K5SCl3 (P-62m)

K5SCl3 was modelled from K5TeCl3 (P-62m; itself a randomly generated crystal) by replacing Te by S.

LDA: plane-wave DFT (GPAW), gave the structure
PET-OMAD-S: machine-learned potential, relaxed for itself

Computing times, on virtual CPUs of a shared server
Method | k-points | One run
LDA (GPAW) | 3×3×5 | 1.7 min on 2 CPUs
PET-OMAD-S | n/a | under 1 s on 1 CPU
One run is the wall time to compute the 9-atom cell from scratch, at fixed geometry with those k-points, plus any analysis of its bands, orbitals and charges, which differs between methods.

A machine-learned potential finds that this structure, once disturbed, distorts and gains at least 158 meV per atom. The formation energy's elemental references include the S8 molecule.

The crystal is hexagonal (P-62m). Its primitive cell in fractional coordinates:
a, b, c = 9.747, 9.747, 4.205 Å; α, β, γ = 90°, 90°, 120°
Cl 0 0.5518 0
Cl 0.4482 0.4482 0
Cl 0.5518 0 0
K 0.2176 0.2176 0.5
K 0.6667 0.3333 0
K 0.3333 0.6667 0
K 0.7824 0 0.5
K 0 0.7824 0.5
S 0 0 0

At 0 K, PET-OMAD-S finds it unstable, with imaginary vibration at the zone centre (down to 50i cm⁻¹).

Property | LDA | PET-OMAD-S
Band gap (eV) | 0.75 | n/a
Formation energy (eV/atom) | −1.576 | −1.480
Volume per atom (Å³) | 38.44 | 41.65
Harmonic-mean electron mass (m_e) | 0.486 | n/a

In LDA the gap is direct; the valence edge is mainly S p; the conduction edge is mainly K s and Cl s. Local-orbital revPBE in the program PySCF disagrees on the band gap, giving 1.07 eV.